Relaxed structures from a DFT study of C on Si's site next to N on O's site in SiO2 (P3221)

They can include metastable forms, forms that only their symmetry keeps from distorting, and reference structures, such as a clean host or a free molecule. Many lattices were held, and may come from another functional. Learned potentials proposed many of the starting structures, and made any amorphous part.

A supercell with the defect (1 C, 1 N, 47 O and 23 Si atoms, net moment 1 μB), relaxed in r2SCAN:
72
Lattice="0 -8.5203 -5.416 0 8.5203 -5.416 9.8384 0 -5.416" pbc="T T T"
O 7.998 0.66 -13.885
O 8.629 3.179 -13.436
O 6.279 -1.219 -13.235
Si 9.695 -4.204 -12.654
Si 7.178 -0.006 -12.665
Si 9.588 4.256 -12.698
O 8.778 -3.067 -11.971
O 6.217 1.095 -11.985
O 8.691 5.394 -11.976
O 3.34 -0.615 -11.561
O 8.216 -0.544 -11.546
O 5.741 3.621 -11.492
Si 3.82 -1.973 -10.835
Si 8.724 -1.906 -10.847
Si 6.18 2.221 -10.827
Si 8.645 6.494 -10.788
O 7.391 -5.985 -10.293
O 7.638 2.406 -10.164
O 5.248 -1.686 -10.148
O 2.6 2.481 -10.024
O 2.768 -2.43 -9.696
O 5.123 1.774 -9.698
O 7.733 -2.315 -9.636
O 7.709 5.938 -9.591
Si 8.46 -6.484 -9.164
Si 1.308 -2.238 -9.049
Si 6.27 -2.127 -8.982
Si 3.708 1.98 -8.96
Si 8.677 2.037 -8.984
Si 6.245 6.129 -8.935
O 0.79 -3.63 -8.427
O 5.834 -3.523 -8.316
O 3.257 0.571 -8.322
O 8.207 0.703 -8.204
O 5.82 4.741 -8.217
O 4.02 -5.375 -8.042
O 8.716 3.215 -7.885
O 1.368 -1.167 -7.842
O 6.262 -0.993 -7.824
O 3.83 3.083 -7.787
Si 4.861 -4.247 -7.262
Si 2.328 -0.064 -7.164
Si 7.199 0.099 -7.092
Si 4.819 4.14 -7.088
O 1.478 -7.343 -6.612
O 3.836 -3.191 -6.596
O 1.371 1.056 -6.515
N 6.171 1.386 -6.543
O 3.936 5.354 -6.499
O 0.687 3.558 -6.161
O 0.818 -4.848 -6.111
O 3.28 -0.704 -6.02
O 8.054 -0.629 -5.931
O 5.622 3.515 -5.8
Si 1.238 -6.254 -5.44
Si 3.775 -2.111 -5.394
Si 1.278 2.246 -5.431
C 6.133 2.266 -5.423
O 0.354 -1.676 -4.808
O 2.763 2.531 -4.844
O 0.286 6.773 -4.788
O 5.224 -1.959 -4.7
O 0.044 -6.744 -4.467
O 5.303 1.659 -4.468
O 2.744 -2.604 -4.255
O 0.3 1.805 -4.217
Si 3.853 2.019 -3.765
Si 1.306 -2.239 -3.627
O 0.695 -3.58 -2.982
O 3.34 0.663 -3.047
O 1.449 -1.094 -2.498
Si 2.407 0.043 -1.871

A supercell with the defect (1 C, 1 N, 47 O and 23 Si atoms, net moment 1 μB), relaxed in HSE06:
72
Lattice="0 -8.5203 -5.416 0 8.5203 -5.416 9.8384 0 -5.416" pbc="T T T"
O 7.997 0.678 -13.878
O 8.645 3.19 -13.453
O 6.294 -1.215 -13.244
Si 9.703 -4.204 -12.655
Si 7.189 -0.008 -12.667
Si 9.598 4.255 -12.698
O 8.788 -3.081 -11.956
O 6.229 1.076 -11.968
O 8.702 5.38 -11.965
O 3.345 -0.627 -11.575
O 8.232 -0.557 -11.565
O 5.763 3.605 -11.509
Si 3.811 -1.979 -10.839
Si 8.723 -1.911 -10.848
Si 6.178 2.21 -10.826
Si 8.636 6.484 -10.788
O 7.362 -5.977 -10.273
O 5.227 -1.691 -10.138
O 7.622 2.391 -10.142
O 2.569 2.476 -9.999
O 2.746 -2.428 -9.716
O 7.716 -2.306 -9.653
O 5.097 1.783 -9.719
O 7.695 5.926 -9.602
Si 8.45 -6.474 -9.169
Si 1.299 -2.227 -9.052
Si 6.264 -2.113 -8.984
Si 3.699 1.987 -8.959
Si 8.677 2.038 -8.978
Si 6.244 6.127 -8.931
O 0.791 -3.613 -8.418
O 5.845 -3.5 -8.298
O 3.268 0.582 -8.307
O 8.231 0.711 -8.181
O 5.828 4.748 -8.2
O 4.043 -5.363 -8.059
O 1.378 -1.153 -7.856
O 8.725 3.224 -7.894
O 6.269 -0.966 -7.847
O 3.838 3.092 -7.795
Si 4.878 -4.248 -7.261
Si 2.34 -0.066 -7.162
Si 7.208 0.102 -7.093
Si 4.822 4.14 -7.085
O 1.49 -7.352 -6.602
O 3.849 -3.213 -6.579
O 1.388 1.044 -6.498
N 6.189 1.395 -6.544
O 3.939 5.348 -6.494
O 0.692 3.541 -6.173
O 0.827 -4.861 -6.126
O 3.287 -0.726 -6.032
O 8.038 -0.649 -5.937
O 5.614 3.505 -5.8
Si 1.229 -6.262 -5.443
Si 3.774 -2.124 -5.391
Si 1.278 2.24 -5.429
C 6.124 2.27 -5.419
O 0.341 -1.678 -4.794
O 2.752 2.537 -4.83
O 0.265 6.779 -4.776
O 5.21 -1.966 -4.682
O 0.015 -6.745 -4.497
O 5.285 1.654 -4.492
O 2.731 -2.607 -4.265
O 0.289 1.808 -4.227
Si 3.855 2.028 -3.768
Si 1.305 -2.232 -3.626
O 0.704 -3.566 -2.965
O 3.346 0.682 -3.037
O 1.461 -1.081 -2.512
Si 2.416 0.046 -1.874

A supercell with the defect (1 C, 1 N, 47 O and 23 Si atoms, net moment 1 μB), relaxed in PBEsol:
72
Lattice="0 -8.5203 -5.416 0 8.5203 -5.416 9.8384 0 -5.416" pbc="T T T"
O 7.999 0.636 -13.899
O 8.605 3.168 -13.423
O 6.264 -1.232 -13.214
Si 9.689 -4.202 -12.656
Si 7.17 -0.005 -12.662
Si 9.572 4.259 -12.699
O 8.763 -3.051 -11.986
O 6.199 1.112 -12.003
O 8.67 5.414 -11.996
O 3.343 -0.592 -11.544
O 8.211 -0.52 -11.523
O 5.727 3.644 -11.468
Si 3.831 -1.964 -10.833
Si 8.73 -1.897 -10.843
Si 6.184 2.23 -10.825
Si 8.65 6.507 -10.79
O 7.407 -5.986 -10.316
O 5.274 -1.671 -10.16
O 7.661 2.424 -10.188
O 2.627 2.486 -10.047
O 2.791 -2.439 -9.679
O 5.152 1.76 -9.672
O 7.758 -2.321 -9.612
O 7.731 5.934 -9.576
Si 8.462 -6.494 -9.166
Si 1.313 -2.245 -9.053
Si 6.279 -2.132 -8.975
Si 3.716 1.97 -8.958
Si 8.675 2.033 -8.984
Si 6.252 6.124 -8.934
O 0.787 -3.652 -8.449
O 5.837 -3.549 -8.337
O 3.253 0.549 -8.337
O 8.184 0.687 -8.222
O 5.825 4.718 -8.233
O 4.002 -5.39 -8.027
O 8.698 3.204 -7.866
O 1.35 -1.183 -7.825
O 6.242 -1.011 -7.795
O 3.808 3.075 -7.774
Si 4.851 -4.245 -7.263
Si 2.317 -0.065 -7.162
Si 7.178 0.108 -7.081
Si 4.817 4.136 -7.089
O 1.464 -7.329 -6.637
O 3.82 -3.17 -6.62
O 1.346 1.07 -6.537
N 6.147 1.395 -6.543
O 3.933 5.366 -6.513
O 0.82 -4.825 -6.096
O 0.672 3.579 -6.14
O 3.27 -0.681 -5.996
O 8.055 -0.6 -5.911
O 5.624 3.525 -5.786
Si 1.245 -6.247 -5.444
Si 3.778 -2.103 -5.394
Si 1.273 2.252 -5.431
C 6.139 2.27 -5.43
O 2.774 2.54 -4.864
O 0.377 -1.664 -4.822
O 0.309 6.784 -4.81
O 5.243 -1.948 -4.715
O 0.063 -6.753 -4.453
O 5.323 1.658 -4.458
O 2.764 -2.623 -4.24
O 0.314 1.791 -4.198
Si 3.852 2.013 -3.77
Si 1.312 -2.25 -3.627
O 3.34 0.639 -3.068
O 0.69 -3.604 -3.001
O 1.439 -1.113 -2.477
Si 2.403 0.041 -1.873

A supercell with the defect (1 C, 1 N, 47 O and 23 Si atoms, net moment 1 μB), relaxed in RPBE:
72
Lattice="0 -8.5203 -5.416 0 8.5203 -5.416 9.8384 0 -5.416" pbc="T T T"
O 8.031 0.614 -13.897
O 8.601 3.157 -13.395
O 6.252 -1.225 -13.211
Si 9.674 -4.208 -12.653
Si 7.172 -0.001 -12.659
Si 9.579 4.259 -12.691
O 8.733 -3.055 -11.993
O 6.198 1.137 -12.025
O 8.666 5.431 -12.016
O 3.323 -0.585 -11.518
O 8.197 -0.514 -11.496
O 5.704 3.667 -11.445
Si 3.827 -1.968 -10.827
Si 8.719 -1.906 -10.834
Si 6.194 2.246 -10.829
Si 8.663 6.523 -10.8
O 7.45 -5.991 -10.33
O 5.282 -1.666 -10.168
O 7.686 2.458 -10.215
O 2.678 2.507 -10.095
O 2.805 -2.468 -9.658
O 5.19 1.744 -9.652
O 7.759 -2.352 -9.594
O 7.743 5.946 -9.58
Si 8.489 -6.501 -9.154
Si 1.314 -2.256 -9.052
Si 6.268 -2.155 -8.969
Si 3.731 1.969 -8.974
Si 8.676 2.023 -8.996
Si 6.254 6.138 -8.948
O 0.771 -3.668 -8.459
O 5.803 -3.583 -8.357
O 3.238 0.542 -8.373
O 8.15 0.664 -8.27
O 5.819 4.721 -8.261
O 3.946 -5.408 -7.983
O 1.333 -1.189 -7.821
O 6.225 -1.046 -7.769
O 3.802 3.07 -7.775
O 8.689 3.176 -7.848
Si 4.815 -4.247 -7.253
Si 2.302 -0.052 -7.179
Si 7.17 0.098 -7.092
Si 4.817 4.141 -7.101
O 1.442 -7.319 -6.652
O 3.791 -3.148 -6.626
O 1.325 1.097 -6.571
N 6.119 1.376 -6.533
O 3.919 5.369 -6.524
O 0.816 -4.805 -6.08
O 0.68 3.61 -6.106
O 3.262 -0.646 -5.996
O 8.08 -0.572 -5.918
O 5.657 3.541 -5.801
Si 1.263 -6.235 -5.445
Si 3.777 -2.074 -5.397
Si 1.277 2.257 -5.431
C 6.157 2.273 -5.424
O 2.788 2.533 -4.868
O 0.378 -1.675 -4.825
O 0.332 6.792 -4.828
O 5.258 -1.912 -4.741
O 0.113 -6.752 -4.412
O 5.347 1.683 -4.413
O 2.785 -2.602 -4.22
O 0.327 1.768 -4.193
Si 3.85 2.002 -3.751
Si 1.313 -2.258 -3.621
O 3.34 0.608 -3.07
O 0.711 -3.635 -3.007
O 1.407 -1.123 -2.456
Si 2.386 0.035 -1.866
